Relaxed surfaces of Nb3S6Ag2 (Cmc21)

Miller indices refer to the conventional cell with roughly a = 10.1 Å, b = 5.8 Å, c = 14.4 Å. A slab's termination, or an adsorbate's site, needn't be the most stable one. Unless it was free, the lattice is the bulk crystal's, which may come from another functional.

A (001) slab (8 Ag, 12 Nb and 24 S atoms), relaxed in r2SCAN with the first 16 atoms held:
44
Lattice="5.8669 0 0 0 10.1623 0 0 0 29.2016" pbc="T T F"
S 0.996 1.655 12.848
S 3.929 3.426 12.848
S 3.929 6.737 12.848
S 0.996 8.507 12.848
S 3.864 0 12.887
S 0.93 5.081 12.887
Ag 4.896 1.734 14.601
Ag 1.962 3.348 14.601
Ag 1.962 6.815 14.601
Ag 4.896 8.429 14.601
S 1.947 0 16.98
S 4.897 1.702 17.005
S 1.964 3.379 17.005
S 4.881 5.081 16.98
S 1.964 6.783 17.005
S 4.897 8.46 17.005
Ag 1.975 3.468 8.177
Ag 1.975 6.694 8.177
S 3.919 0 9.768
S 0.964 1.668 9.761
S 3.945 3.376 9.763
S 0.927 5.081 9.806
S 3.945 6.786 9.763
S 0.964 8.494 9.761
Nb 1.98 0 11.294
Nb 4.879 1.677 11.31
Nb 1.958 3.377 11.336
Nb 4.862 5.081 11.305
Nb 1.958 6.786 11.336
Nb 4.879 8.485 11.31
Nb 3.929 0 18.522
Nb 0.975 1.687 18.519
Nb 3.939 3.417 18.545
Nb 0.928 5.081 18.53
Nb 3.939 6.745 18.545
Nb 0.975 8.476 18.519
S 2.019 0 20.063
S 4.844 1.693 20.082
S 1.966 3.426 20.068
S 4.895 5.081 20.103
S 1.966 6.736 20.068
S 4.844 8.469 20.082
Ag 0.955 1.649 21.651
Ag 0.955 8.514 21.651

A (001) slab (4 Ag, 6 Nb and 12 S atoms), relaxed in r2SCAN with the first 11 atoms held:
22
Lattice="5.8669 0 0 -2.9334 5.0812 0 0 0 26.8228" pbc="T T F"
S 2.003 0 10.508
S 4.871 1.655 10.47
S 1.937 3.426 10.47
Ag 0.971 1.734 12.222
Ag 3.905 3.348 12.222
S 3.919 0 14.601
S 0.97 1.702 14.626
S 3.903 3.379 14.626
Nb 1.976 0 16.134
Nb 4.873 1.67 16.156
Nb 1.94 3.411 16.156
S 1.947 0 7.408
S -0.969 1.702 7.406
S 1.964 3.379 7.406
Nb 3.908 0 8.905
Nb 0.984 1.69 8.928
Nb -1.95 3.391 8.928
S 3.869 0 17.722
S 0.993 1.658 17.676
S -1.94 3.423 17.676
Ag -0.963 1.751 19.382
Ag 1.97 3.33 19.382
